Relaxed surfaces of Hf2ZrO (Cc)

Miller indices refer to the conventional cell with roughly a = 9.7 Å, b = 5.6 Å, c = 6.1 Å, beta = 122.3°. A slab's termination, or an adsorbate's site, needn't be the most stable one. Unless it was free, the lattice is the bulk crystal's, which may come from another functional.

A (021) slab with N added as an adsorbate (12 Hf, 1 N, 6 O and 6 Zr atoms), relaxed in RPBE with the first 15 atoms held:
25
Lattice="6.137 0 0 -2.5877 9.4465 0 0 0 21.427" pbc="T T F"
O 1.343 7.032 6.25
Hf 4.205 2.779 6.368
Hf 3.28 5.957 6.393
Zr 2.439 9.115 6.391
Zr 1.056 1.959 6.693
Hf 0.189 5.193 6.738
Hf -0.655 8.214 6.789
O 4.408 4.583 7.7
Zr 2.448 4.007 8.744
Hf 1.571 7.204 8.737
Hf 3.286 0.873 8.779
O 1.329 2.018 8.97
Hf -0.619 3.183 9.139
Hf 0.212 0.056 9.177
Zr -1.494 6.307 9.174
O 1.847 8.912 10.244
Hf 0.711 5.268 11.107
Zr -0.135 8.259 11.128
Hf 1.595 2.202 11.217
N -0.321 3.263 11.476
Hf 2.909 7.444 11.52
Zr 4.645 1.266 11.593
Hf 3.89 4.311 11.598
O -1.302 6.345 11.686
O 3.168 2.551 12.489

A (021) slab with N added as an adsorbate (12 Hf, 1 N, 6 O and 6 Zr atoms), relaxed in RPBE with the first 15 atoms held:
25
Lattice="6.137 0 0 -2.5877 9.4465 0 0 0 21.427" pbc="T T F"
O 1.343 7.032 6.25
Hf 4.205 2.779 6.368
Hf 3.28 5.957 6.393
Zr 2.439 9.115 6.391
Zr 1.056 1.959 6.693
Hf 0.189 5.193 6.738
Hf -0.655 8.214 6.789
O 4.408 4.583 7.7
Zr 2.448 4.007 8.744
Hf 1.571 7.204 8.737
Hf 3.286 0.873 8.779
O 1.329 2.018 8.97
Hf -0.619 3.183 9.139
Hf 0.212 0.056 9.177
Zr -1.494 6.307 9.174
O 1.857 8.914 10.203
Zr -0.165 8.395 11.074
Hf 1.648 2.043 11.185
Hf 0.693 5.343 11.266
Zr 4.598 1.221 11.635
O -1.24 6.428 11.576
Hf 2.882 7.479 11.606
Hf 3.726 4.445 11.708
O 3.256 2.588 12.473
N 2.283 5.686 12.465

A (021) slab (12 Hf, 6 O and 6 Zr atoms), relaxed in RPBE with the first 15 atoms held:
24
Lattice="6.137 0 0 -2.5877 9.4465 0 0 0 21.427" pbc="T T F"
O 1.343 7.032 6.25
Hf 4.205 2.779 6.368
Hf 3.28 5.957 6.393
Zr 2.439 9.115 6.391
Zr 1.056 1.959 6.693
Hf 0.189 5.193 6.738
Hf -0.655 8.214 6.789
O 4.408 4.583 7.7
Zr 2.448 4.007 8.744
Hf 1.571 7.204 8.737
Hf 3.286 0.873 8.779
O 1.329 2.018 8.97
Hf -0.619 3.183 9.139
Hf 0.212 0.056 9.177
Zr -1.494 6.307 9.174
O 1.83 8.922 10.204
Hf 0.729 5.339 11.104
Zr -0.144 8.334 11.136
Hf 1.638 2.118 11.198
Hf 2.913 7.499 11.513
Zr 4.609 1.227 11.631
Hf 3.81 4.388 11.552
O -1.306 6.404 11.647
O 3.295 2.623 12.453

A (021) slab (16 Hf, 8 O and 8 Zr atoms), relaxed in RPBE with the first 16 atoms held:
32
Lattice="6.137 0 0 -2.5877 9.4465 0 0 0 23.9141" pbc="T T F"
O 1.339 7.044 6.267
Hf 4.205 2.783 6.379
Hf 3.288 5.955 6.398
Zr 2.436 9.114 6.39
Zr 1.061 1.942 6.706
Hf 0.201 5.195 6.755
Hf -0.663 8.22 6.787
O 4.413 4.583 7.713
Zr 2.448 4.007 8.744
Hf 1.571 7.204 8.737
Hf 3.286 0.873 8.779
O 1.329 2.018 8.97
Hf -0.619 3.183 9.139
Hf 0.212 0.056 9.177
Zr -1.494 6.307 9.174
O 1.815 8.927 10.19
Hf 1.535 2.099 11.221
Zr -0.146 8.38 11.236
Hf 0.683 5.231 11.272
O -1.269 6.383 11.478
Zr 4.629 1.246 11.677
Hf 3.757 4.422 11.666
Hf 2.902 7.538 11.701
O 1.777 3.816 12.657
Zr -0.154 3.26 13.667
Hf -1.009 6.55 13.723
Hf 0.638 0.155 13.85
Hf 2.894 2.467 13.974
Zr 2.032 5.627 13.997
Hf 1.023 8.874 14.12
O 4.819 1.343 14.151
O -0.77 8.225 14.942

A (021) slab (16 Hf, 8 O and 8 Zr atoms), relaxed in RPBE with the first 16 atoms held:
32
Lattice="6.137 0 0 -2.5877 9.4465 0 0 0 23.9141" pbc="T T F"
O -0.775 8.23 6.483
O 4.827 1.342 7.28
Hf 1.017 8.87 7.305
Hf 2.907 2.468 7.44
Zr 2.03 5.665 7.43
Hf 0.638 0.158 7.586
Hf -1.021 6.554 7.705
Zr -0.143 3.267 7.757
O 1.802 3.846 8.737
Hf 3.748 4.421 9.75
Zr 4.63 1.225 9.753
Hf 2.917 7.548 9.788
O -1.273 6.383 9.957
Hf 0.685 5.238 10.148
Hf 1.558 2.123 10.19
Zr -0.154 8.372 10.183
O 1.811 8.936 11.224
Hf 0.206 0.056 12.245
Zr -1.485 6.296 12.238
Hf -0.621 3.188 12.301
O 1.322 2.008 12.462
Hf 3.308 0.889 12.673
Zr 2.437 4.002 12.698
Hf 1.591 7.214 12.694
O 4.413 4.588 13.714
Hf -0.664 8.219 14.632
Zr 1.055 1.943 14.726
Hf 0.207 5.201 14.672
Hf 3.296 5.963 15.026
Zr 2.437 9.123 15.04
Hf 4.203 2.797 15.064
O 1.345 7.052 15.158

A (021) slab with H added as an adsorbate (1 H, 16 Hf, 8 O and 8 Zr atoms), relaxed in RPBE with the first 16 atoms held:
33
Lattice="6.137 0 0 -2.5877 9.4465 0 0 0 23.9141" pbc="T T F"
O -0.775 8.23 6.483
O 4.827 1.342 7.28
Hf 1.017 8.87 7.305
Hf 2.907 2.468 7.44
Zr 2.03 5.665 7.43
Hf 0.638 0.158 7.586
Hf -1.021 6.554 7.705
Zr -0.143 3.267 7.757
O 1.802 3.846 8.737
Hf 3.748 4.421 9.75
Zr 4.63 1.225 9.753
Hf 2.917 7.548 9.788
O -1.273 6.383 9.957
Hf 0.685 5.238 10.148
Hf 1.558 2.123 10.19
Zr -0.154 8.372 10.183
O 1.81 8.935 11.231
Zr -1.477 6.287 12.237
Hf 0.201 0.057 12.26
Hf -0.621 3.186 12.282
O 1.324 2.01 12.461
Hf 3.299 0.888 12.676
Zr 2.423 4.01 12.684
Hf 1.595 7.211 12.694
O 4.398 4.577 13.717
Hf -0.688 8.218 14.622
Zr 1.065 1.935 14.707
Hf 0.208 5.207 14.66
Hf 4.184 2.814 15.028
Hf 3.299 5.963 15.032
O 1.354 7.065 15.139
Zr 2.396 9.103 15.09
H 5.497 1.491 15.985

A (021) slab with H added as an adsorbate (1 H, 16 Hf, 8 O and 8 Zr atoms), relaxed in RPBE with the first 16 atoms held:
33
Lattice="6.137 0 0 -2.5877 9.4465 0 0 0 23.9141" pbc="T T F"
O 1.339 7.044 6.267
Hf 4.205 2.783 6.379
Hf 3.288 5.955 6.398
Zr 2.436 9.114 6.39
Zr 1.061 1.942 6.706
Hf 0.201 5.195 6.755
Hf -0.663 8.22 6.787
O 4.413 4.583 7.713
Zr 2.448 4.007 8.744
Hf 1.571 7.204 8.737
Hf 3.286 0.873 8.779
O 1.329 2.018 8.97
Hf -0.619 3.183 9.139
Hf 0.212 0.056 9.177
Zr -1.494 6.307 9.174
O 1.815 8.927 10.19
Hf 1.533 2.093 11.231
Zr -0.148 8.379 11.228
Hf 0.676 5.241 11.278
O -1.277 6.382 11.479
Zr 4.635 1.236 11.665
Hf 3.753 4.429 11.678
Hf 2.905 7.55 11.693
O 1.768 3.823 12.633
Zr -0.154 3.278 13.664
Hf -1.014 6.558 13.727
Hf 0.624 0.151 13.854
Hf 2.91 2.494 13.991
Zr 2.027 5.63 14.021
O 4.799 1.351 14.136
Hf 1.018 8.888 14.112
O -0.779 8.234 14.938
H 1.618 3.784 15.063

A (021) slab with CO added as an adsorbate (1 C, 16 Hf, 9 O and 8 Zr atoms), relaxed in RPBE with the first 16 atoms held:
34
Lattice="6.137 0 0 -2.5877 9.4465 0 0 0 23.9141" pbc="T T F"
O -0.775 8.23 6.483
O 4.827 1.342 7.28
Hf 1.017 8.87 7.305
Hf 2.907 2.468 7.44
Zr 2.03 5.665 7.43
Hf 0.638 0.158 7.586
Hf -1.021 6.554 7.705
Zr -0.143 3.267 7.757
O 1.802 3.846 8.737
Hf 3.748 4.421 9.75
Zr 4.63 1.225 9.753
Hf 2.917 7.548 9.788
O -1.273 6.383 9.957
Hf 0.685 5.238 10.148
Hf 1.558 2.123 10.19
Zr -0.154 8.372 10.183
O 1.807 8.938 11.218
Hf 0.205 0.065 12.24
Zr -1.5 6.291 12.228
Hf -0.644 3.174 12.296
O 1.316 1.997 12.49
Hf 3.319 0.903 12.669
Zr 2.407 4.002 12.747
Hf 1.586 7.219 12.68
O 4.48 4.612 13.709
Hf -0.647 8.192 14.609
Hf 0.258 5.157 14.709
Zr 1.061 2.009 14.814
Zr 2.446 9.142 14.997
Hf 4.111 2.883 15.112
Hf 3.272 5.973 15.053
O 1.363 7.13 15.124
C 2.171 4.07 15.387
O 2.355 2.851 16.264

A (021) slab with CO added as an adsorbate (1 C, 16 Hf, 9 O and 8 Zr atoms), relaxed in RPBE with the first 16 atoms held:
34
Lattice="6.137 0 0 -2.5877 9.4465 0 0 0 23.9141" pbc="T T F"
O 1.339 7.044 6.267
Hf 4.205 2.783 6.379
Hf 3.288 5.955 6.398
Zr 2.436 9.114 6.39
Zr 1.061 1.942 6.706
Hf 0.201 5.195 6.755
Hf -0.663 8.22 6.787
O 4.413 4.583 7.713
Zr 2.448 4.007 8.744
Hf 1.571 7.204 8.737
Hf 3.286 0.873 8.779
O 1.329 2.018 8.97
Hf -0.619 3.183 9.139
Hf 0.212 0.056 9.177
Zr -1.494 6.307 9.174
O 1.815 8.927 10.19
Hf 1.541 2.109 11.212
Zr -0.143 8.376 11.217
Hf 0.662 5.249 11.278
O -1.273 6.422 11.512
Zr 4.622 1.27 11.65
Hf 3.755 4.444 11.669
Hf 2.905 7.58 11.732
O 1.767 3.84 12.653
Zr -0.158 3.247 13.639
Hf 0.705 0.153 13.849
Hf -1.088 6.563 13.784
Hf 2.902 2.493 13.959
Zr 2.075 5.575 14.051
Hf 1.159 8.915 14.123
O 4.834 1.381 14.172
C 3.008 7.702 14.182
O -0.521 8.248 14.957
O 3.423 6.679 15.189

A (021) slab with CO added as an adsorbate (1 C, 16 Hf, 9 O and 8 Zr atoms), relaxed in RPBE with the first 16 atoms held:
34
Lattice="6.137 0 0 -2.5877 9.4465 0 0 0 23.9141" pbc="T T F"
O 1.339 7.044 6.267
Hf 4.205 2.783 6.379
Hf 3.288 5.955 6.398
Zr 2.436 9.114 6.39
Zr 1.061 1.942 6.706
Hf 0.201 5.195 6.755
Hf -0.663 8.22 6.787
O 4.413 4.583 7.713
Zr 2.448 4.007 8.744
Hf 1.571 7.204 8.737
Hf 3.286 0.873 8.779
O 1.329 2.018 8.97
Hf -0.619 3.183 9.139
Hf 0.212 0.056 9.177
Zr -1.494 6.307 9.174
O 1.815 8.927 10.19
Hf 1.551 2.096 11.205
Zr -0.155 8.394 11.232
Hf 0.698 5.235 11.272
O -1.268 6.393 11.497
Zr 4.641 1.241 11.662
Hf 3.779 4.422 11.713
Hf 2.882 7.523 11.682
O 1.717 3.794 12.661
Zr -0.21 3.28 13.711
Hf -1.048 6.482 13.77
Hf 0.632 0.119 13.86
Hf 2.912 2.457 13.974
O 4.785 1.276 14.11
Zr 2.082 5.565 14.077
Hf 0.99 8.848 14.084
C 3.98 4.376 14.328
O -0.763 8.233 14.97
O 3.899 5.557 15.222

A (021) slab with S added as an adsorbate (16 Hf, 8 O, 1 S and 8 Zr atoms), relaxed in RPBE with the first 16 atoms held:
33
Lattice="6.137 0 0 -2.5877 9.4465 0 0 0 23.9141" pbc="T T F"
O -0.775 8.23 6.483
O 4.827 1.342 7.28
Hf 1.017 8.87 7.305
Hf 2.907 2.468 7.44
Zr 2.03 5.665 7.43
Hf 0.638 0.158 7.586
Hf -1.021 6.554 7.705
Zr -0.143 3.267 7.757
O 1.802 3.846 8.737
Hf 3.748 4.421 9.75
Zr 4.63 1.225 9.753
Hf 2.917 7.548 9.788
O -1.273 6.383 9.957
Hf 0.685 5.238 10.148
Hf 1.558 2.123 10.19
Zr -0.154 8.372 10.183
O 1.813 8.942 11.24
Zr -1.483 6.289 12.217
Hf 0.21 0.066 12.262
Hf -0.63 3.18 12.29
O 1.331 2.009 12.471
Hf 3.306 0.894 12.709
Zr 2.416 4.012 12.678
Hf 1.578 7.224 12.681
O 4.387 4.589 13.679
Hf 0.192 5.207 14.626
Hf -0.703 8.164 14.575
Zr 1.056 1.982 14.715
Hf 3.291 5.98 15.016
Hf 4.162 2.912 15.12
O 1.326 7.052 15.134
Zr 2.37 9.064 15.129
S 5.492 1.52 16.699

A (021) slab with S added as an adsorbate (16 Hf, 8 O, 1 S and 8 Zr atoms), relaxed in RPBE with the first 16 atoms held:
33
Lattice="6.137 0 0 -2.5877 9.4465 0 0 0 23.9141" pbc="T T F"
O -0.775 8.23 6.483
O 4.827 1.342 7.28
Hf 1.017 8.87 7.305
Hf 2.907 2.468 7.44
Zr 2.03 5.665 7.43
Hf 0.638 0.158 7.586
Hf -1.021 6.554 7.705
Zr -0.143 3.267 7.757
O 1.802 3.846 8.737
Hf 3.748 4.421 9.75
Zr 4.63 1.225 9.753
Hf 2.917 7.548 9.788
O -1.273 6.383 9.957
Hf 0.685 5.238 10.148
Hf 1.558 2.123 10.19
Zr -0.154 8.372 10.183
O 1.82 8.926 11.22
Zr -1.474 6.318 12.24
Hf 0.212 0.04 12.254
Hf -0.623 3.192 12.317
O 1.322 2.005 12.473
Hf 3.306 0.897 12.607
Zr 2.431 4.021 12.714
Hf 1.562 7.22 12.701
O 4.423 4.607 13.728
Zr 1.104 1.928 14.741
Hf 0.217 5.222 14.674
Hf -0.631 8.259 14.787
Hf 3.319 6.023 15.032
Zr 2.431 9.153 15.039
Hf 4.178 2.866 15.113
O 1.372 7.046 15.174
S 2.972 0.85 16.308

A (021) slab with S added as an adsorbate (16 Hf, 8 O, 1 S and 8 Zr atoms), relaxed in RPBE with the first 16 atoms held:
33
Lattice="6.137 0 0 -2.5877 9.4465 0 0 0 23.9141" pbc="T T F"
O -0.775 8.23 6.483
O 4.827 1.342 7.28
Hf 1.017 8.87 7.305
Hf 2.907 2.468 7.44
Zr 2.03 5.665 7.43
Hf 0.638 0.158 7.586
Hf -1.021 6.554 7.705
Zr -0.143 3.267 7.757
O 1.802 3.846 8.737
Hf 3.748 4.421 9.75
Zr 4.63 1.225 9.753
Hf 2.917 7.548 9.788
O -1.273 6.383 9.957
Hf 0.685 5.238 10.148
Hf 1.558 2.123 10.19
Zr -0.154 8.372 10.183
O 1.811 8.936 11.23
Zr -1.471 6.302 12.247
Hf 0.207 0.063 12.251
Hf -0.621 3.198 12.305
O 1.326 2.01 12.482
Zr 2.429 4.035 12.629
Hf 3.314 0.909 12.667
Hf 1.578 7.224 12.715
O 4.413 4.604 13.729
Hf -0.653 8.199 14.643
Zr 1.06 2.017 14.753
Hf 0.205 5.166 14.761
Zr 2.457 9.147 15.037
Hf 4.164 2.825 15.058
Hf 3.276 5.969 15.059
O 1.331 7.14 15.134
S 2.103 3.986 16.319

A (31-2) slab (20 Hf, 10 O and 10 Zr atoms), relaxed in r2SCAN with the first 16 atoms held:
40
Lattice="6.062 0 0 2.6218 9.3524 0 0 0 26.2907" pbc="T T F"
O 1.314 1.695 11.413
Hf 5.457 2.282 12.418
Zr 7.192 8.467 12.428
Hf 6.291 5.376 12.472
O 4.372 4.236 12.628
Zr 2.423 3.08 12.832
Hf 1.533 0.007 12.865
Hf 3.265 6.173 12.864
O 7.398 6.722 13.872
Hf 3.692 1.05 14.931
Zr 4.593 4.141 14.887
Hf 5.48 7.309 14.877
O 4.395 9.263 15.087
Hf 0.666 1.848 15.324
Hf 1.556 5.034 15.325
Zr 2.446 8.107 15.291
O 6.986 3.549 7.54
Zr 3.72 7.741 7.517
Hf 2.823 4.635 7.648
Hf 1.958 1.521 7.677
Zr 4.942 2.427 7.994
Hf 5.837 5.433 7.998
Hf 6.655 8.594 7.96
O 3.912 5.999 8.944
Hf 1.986 6.603 9.948
Hf 0.247 0.33 9.982
Zr 1.114 3.425 9.96
O 6.971 8.574 10.152
Zr 5.004 7.405 10.344
Hf 3.245 1.147 10.421
Hf 4.137 4.335 10.417
O 4.781 2.419 16.316
Hf 2.9 3.032 17.272
Zr 4.624 9.126 17.37
Hf 3.685 6.063 17.483
Hf 4.99 0.617 17.582
Zr 5.905 3.727 17.673
O 1.789 4.882 17.735
Hf 6.618 6.765 17.737
O 4.859 7.386 18.542

A (310) slab (20 Hf, 10 O and 10 Zr atoms), relaxed in r2SCAN with the first 16 atoms held:
40
Lattice="6.0689 0 0 2.5871 9.3621 0 0 0 26.2502" pbc="T T F"
O 7.549 8.398 11.389
Hf 1.708 1.638 12.408
Zr 3.428 7.827 12.412
Hf 2.588 4.719 12.463
O 4.515 5.842 12.631
Zr 6.462 6.998 12.815
Hf 4.743 0.722 12.853
Hf 5.623 3.91 12.856
O 1.481 3.349 13.843
Zr 3.428 2.779 14.865
Hf 4.295 5.951 14.861
Hf 5.175 9.032 14.917
O 4.515 0.793 15.085
Zr 6.462 1.949 15.268
Hf 7.33 5.035 15.307
Hf 8.21 8.224 15.31
O 1.901 6.512 7.549
Hf 5.151 2.339 7.581
Hf 6.063 5.453 7.647
Zr 6.917 8.6 7.619
Hf 2.21 1.494 7.962
Hf 3.052 4.681 7.992
Zr 3.92 7.681 8.011
O 4.96 4.096 8.938
Hf 7.765 6.691 9.942
Hf 6.041 0.414 9.977
Zr 6.908 3.509 9.954
O 1.928 1.512 10.165
Zr 3.877 2.691 10.354
Hf 4.735 5.763 10.407
Hf 5.63 8.958 10.405
O 4.086 7.644 16.289
Hf 4.279 0.961 17.321
Zr 5.996 7.059 17.276
Hf 5.21 3.996 17.462
Hf 1.283 0.083 17.567
Zr 2.986 6.3 17.631
Hf 2.278 3.267 17.728
O 7.123 5.135 17.714
O 4.054 2.628 18.521

A (31-2) slab (20 Hf, 10 O and 10 Zr atoms), relaxed in r2SCAN with the first 16 atoms held:
40
Lattice="6.062 0 0 2.6218 9.3524 0 0 0 26.2886" pbc="T T F"
Hf 0.207 0.349 11.017
Zr 1.108 3.44 10.974
Hf 1.994 6.607 10.964
O 6.971 8.561 11.173
Hf 3.242 1.146 11.41
Hf 4.132 4.332 11.411
Zr 5.023 7.406 11.377
O 1.314 1.695 12.418
Hf 5.457 2.282 13.423
Zr 7.192 8.467 13.433
Hf 6.291 5.376 13.477
O 4.372 4.236 13.632
Zr 2.423 3.08 13.837
Hf 1.533 0.007 13.87
Hf 3.265 6.173 13.869
O 7.398 6.722 14.877
O 3.816 0.96 7.741
O 6.993 3.611 8.548
Hf 2.099 1.678 8.565
Hf 2.835 4.681 8.672
Zr 3.701 7.805 8.658
Zr 5.042 2.369 8.764
Hf 6.712 8.685 8.948
Hf 5.842 5.438 9.011
O 3.942 6.006 9.973
Zr 4.592 4.127 15.885
Hf 5.48 7.313 15.868
Hf 3.703 1.051 15.952
O 4.392 9.256 16.11
Hf 0.673 1.842 16.347
Hf 1.54 5.045 16.335
Zr 2.412 8.125 16.32
O 4.801 2.428 17.344
Hf 2.887 3.039 18.278
Hf 3.767 5.998 18.274
Zr 4.683 9.193 18.363
Hf 6.761 6.912 18.617
Hf 4.978 0.688 18.698
Zr 5.897 3.792 18.704
O 1.801 4.95 18.739

A (310) slab (40 Hf, 20 O and 20 Zr atoms), relaxed in r2SCAN with the first 28 atoms held:
80
Lattice="9.7129 0 0 -3.233 11.6993 0 0 0 27.2691" pbc="T T F"
Zr 2.004 2.83 11.38
Hf 5.209 2.815 11.418
Hf 8.517 2.816 11.421
Zr 0.387 8.679 11.38
Hf 3.592 8.665 11.418
Hf 6.9 8.666 11.421
O 8.489 0.81 12.408
O 6.872 6.659 12.408
Hf 0.417 4.64 13.427
Zr 6.841 4.631 13.43
Hf -1.199 10.489 13.427
Zr 5.225 10.48 13.43
Hf 3.622 4.612 13.482
Hf 2.005 10.461 13.482
O 5.217 3.054 13.65
O 3.6 8.903 13.65
Zr 6.85 1.485 13.833
Zr 5.234 7.335 13.833
Hf 0.342 1.471 13.872
Hf 3.65 1.472 13.875
Hf -1.274 7.32 13.872
Hf 2.034 7.321 13.875
O 2.006 5.315 14.861
O 0.389 11.164 14.861
Zr 1.975 3.286 15.884
Hf 5.264 3.295 15.88
Zr 0.358 9.136 15.884
Hf 3.647 9.144 15.88
O 6.904 9.303 7.762
Zr 6.747 7.371 8.501
Hf 1.972 1.513 8.638
Zr 8.441 1.501 8.622
O 5.154 5.725 8.568
O 3.504 11.597 8.551
Hf 5.213 1.444 8.659
Hf 0.372 7.3 8.678
Hf 3.62 7.29 8.685
Zr 5.237 10.053 8.805
Hf 0.398 4.118 8.988
Hf 3.7 4.14 9.017
Hf -1.292 9.973 8.951
Hf 2.077 9.998 9.013
Zr 6.832 4.119 9.05
O 3.64 2.156 9.965
O 2.032 8.017 9.964
Hf 0.37 0.113 10.947
Zr 3.589 0.13 10.984
Hf 6.89 0.145 10.957
Hf -1.222 5.975 10.989
Zr 1.989 5.971 10.985
Hf 5.264 5.97 10.974
O 0.358 4.393 11.2
O -1.247 10.247 11.181
Hf 8.47 3.272 15.936
Hf 6.834 9.103 15.929
O 0.364 1.708 16.104
O -1.276 7.555 16.113
Zr 1.972 0.105 16.316
Hf 5.208 0.127 16.321
Hf 8.501 0.133 16.328
Hf 3.584 5.967 16.339
Hf 6.893 5.973 16.337
Zr 0.384 5.984 16.357
O 6.843 3.966 17.319
O 5.216 9.796 17.311
Hf 0.379 2.002 18.324
Hf 3.675 1.976 18.265
Zr 6.792 1.961 18.287
Zr 5.169 7.794 18.301
Hf -1.171 7.85 18.338
Hf 2.011 7.772 18.466
Hf 2.036 4.592 18.639
Hf -2.84 10.494 18.612
Zr 3.628 10.511 18.65
O 5.206 0.378 18.735
Hf -1.201 4.6 18.655
Zr 5.246 4.643 18.682
O 3.601 6.193 18.755
Hf 0.492 10.429 18.783
O 0.383 8.53 19.527

A (62-3) slab (32 Hf, 16 O and 16 Zr atoms), relaxed in r2SCAN with the first 24 atoms held:
64
Lattice="9.7129 0 0 1.5938 10.6274 0 0 0 25.2446" pbc="T T F"
O 2.818 9.222 10.991
Hf 1.251 7.731 11.589
Zr 4.457 7.747 11.552
Hf 7.656 7.728 11.591
O 7.726 1.064 11.684
Hf 2.839 5.006 11.834
Hf 6.043 5.024 11.775
Zr 9.332 5.028 11.784
O 4.454 3.543 12.342
Hf 9.293 2.05 12.942
Hf 2.888 2.052 12.94
Zr 6.093 2.069 12.903
O 1.243 6.013 13.034
Zr 2.849 9.977 13.134
Hf 9.273 9.973 13.125
Hf 6.069 9.955 13.185
O 7.684 8.492 13.693
Hf 2.81 6.998 14.293
Hf 6.118 7.001 14.291
Zr 9.323 7.017 14.253
O 2.88 0.335 14.385
Hf 1.197 4.294 14.476
Zr 4.485 4.298 14.485
Hf 7.705 4.276 14.535
Hf 2.735 3.477 7.623
Zr 6.085 3.374 7.709
Hf 9.332 3.419 7.652
Zr 1.198 0.843 7.776
Hf 4.404 0.815 7.874
Hf 7.61 0.876 7.882
O 1.256 7.546 7.905
O 7.554 9.952 8.109
Zr 9.286 8.499 8.699
Hf 1.14 5.771 8.938
Hf 2.773 8.482 8.867
Hf 6.113 8.495 8.948
O 2.846 1.789 9.011
Zr 4.384 5.689 9.19
Hf 7.696 5.736 9.183
O 9.287 4.258 9.663
Zr 1.225 2.808 10.233
Hf 4.4 2.768 10.267
Hf 7.735 2.797 10.293
O 6.092 6.763 10.287
Hf 9.284 0.044 10.4
Hf 2.782 0.072 10.43
Zr 6.079 0.099 10.427
O 9.324 2.845 15.06
Zr 1.228 1.348 15.527
Hf 7.794 1.317 15.725
O 6.096 5.303 15.711
Hf 4.381 9.207 15.745
Hf 4.388 1.308 15.772
Zr 7.717 9.215 15.855
Hf 10.921 9.201 15.989
O 2.874 7.792 16.58
Hf 1.274 6.211 16.84
O 9.318 10.201 16.783
Hf 7.778 6.214 16.875
Zr 4.519 6.293 16.883
Hf 2.921 3.615 17.093
Hf 6.016 3.6 17.082
Zr 9.296 3.677 17.156
O 4.501 2.365 17.615

A (31-3) slab (24 Hf, 12 O and 12 Zr atoms), relaxed in r2SCAN with the first 16 atoms held:
48
Lattice="8.2336 0 0 -3.7871 8.9442 0 0 0 25.1323" pbc="T T F"
Hf 0.326 0.595 11.309
Zr -0.887 3.556 11.286
Hf -2.168 6.494 11.309
O 4.015 5.634 11.613
O -0.102 5.667 11.601
Zr 3.23 1.781 11.922
Hf 1.949 4.811 11.913
Hf 0.656 7.743 11.953
Hf 6.066 1.209 13.203
Hf 4.773 4.254 13.203
Zr 3.56 7.215 13.18
O 4.015 0.35 13.506
O -0.102 0.383 13.494
Hf 0.656 2.458 13.846
Zr -0.557 5.441 13.815
Hf -1.838 8.47 13.806
Hf 1.557 8.03 7.647
Hf 4.102 2.184 7.666
Zr 2.996 5.178 7.723
O 3.782 7.364 7.682
O -0.361 7.238 7.906
Hf -2.364 6.569 8.101
Zr -1.427 3.478 8.245
Hf -0.039 0.391 8.265
Hf 1.601 2.863 9.422
Hf 0.356 5.833 9.406
Zr -0.966 8.846 9.365
O -0.464 1.982 9.667
O 3.644 1.986 9.769
Hf 5.709 1.108 10.009
Zr 3.253 7.084 10.021
Hf 4.426 4.053 10.063
Zr 3.56 1.959 15.072
Hf 2.306 4.901 15.115
Hf 0.985 7.896 15.077
O 4.369 4.051 15.333
O 0.244 4.025 15.449
Zr 7.685 0.207 15.728
Hf 6.401 3.177 15.697
Hf 5.168 6.095 15.788
Hf 1.162 2.562 16.843
Zr -0.186 5.635 16.901
Hf -1.609 8.404 16.997
O 4.635 7.657 17.206
Hf 5.068 0.817 17.354
O 0.487 7.679 17.432
Zr 3.882 3.837 17.497
Hf 2.688 6.96 17.462

A (011) slab (24 Hf, 12 O and 12 Zr atoms), relaxed in r2SCAN with the first 16 atoms held:
48
Lattice="8.267 0 0 3.7985 8.9071 0 0 0 25.154" pbc="T T F"
Zr 7.291 2.113 11.324
Hf 8.567 5.14 11.325
Hf 9.86 8.056 11.287
O 6.507 5.964 11.619
O 10.617 5.974 11.643
Hf 1.923 0.946 11.932
Zr 4.431 6.834 11.946
Hf 3.136 3.898 11.974
Hf 4.761 1.499 13.219
Hf 6.055 4.416 13.18
Zr 7.285 7.38 13.217
O 2.702 2.323 13.512
O 6.812 2.333 13.536
Zr 8.893 3.193 13.839
Hf 10.184 6.213 13.825
Hf 7.598 0.257 13.867
Zr 2.802 0.458 7.644
Hf 4.063 3.631 7.644
O 6.223 4.306 7.697
Hf 5.46 6.435 7.798
O 2.123 4.3 7.924
Zr 8.357 5.084 8.088
Hf 6.918 2.345 8.295
Hf 9.318 8.122 8.314
Hf 1.552 2.776 9.334
Zr 2.822 5.79 9.41
Hf 4.094 8.766 9.423
O 6.493 0.709 9.655
O 2.324 0.724 9.805
Zr 4.408 1.595 10.018
Hf 5.711 4.563 10.066
Hf 6.926 7.571 10.092
Hf 2.264 0.741 15.051
Zr 3.477 3.767 15.101
Hf 4.78 6.726 15.137
O 6.842 7.58 15.371
O 10.996 7.587 15.459
Hf 6.36 2.549 15.739
Hf 7.648 5.537 15.811
Zr 8.902 8.479 15.75
Zr 8.158 0.196 16.88
Hf 10.548 5.989 16.853
Hf 9.08 3.253 17.046
O 7.106 3.961 17.222
Hf 3.687 1.897 17.372
O 2.891 4.004 17.46
Zr 5.139 4.732 17.548
Hf 6.393 7.851 17.48
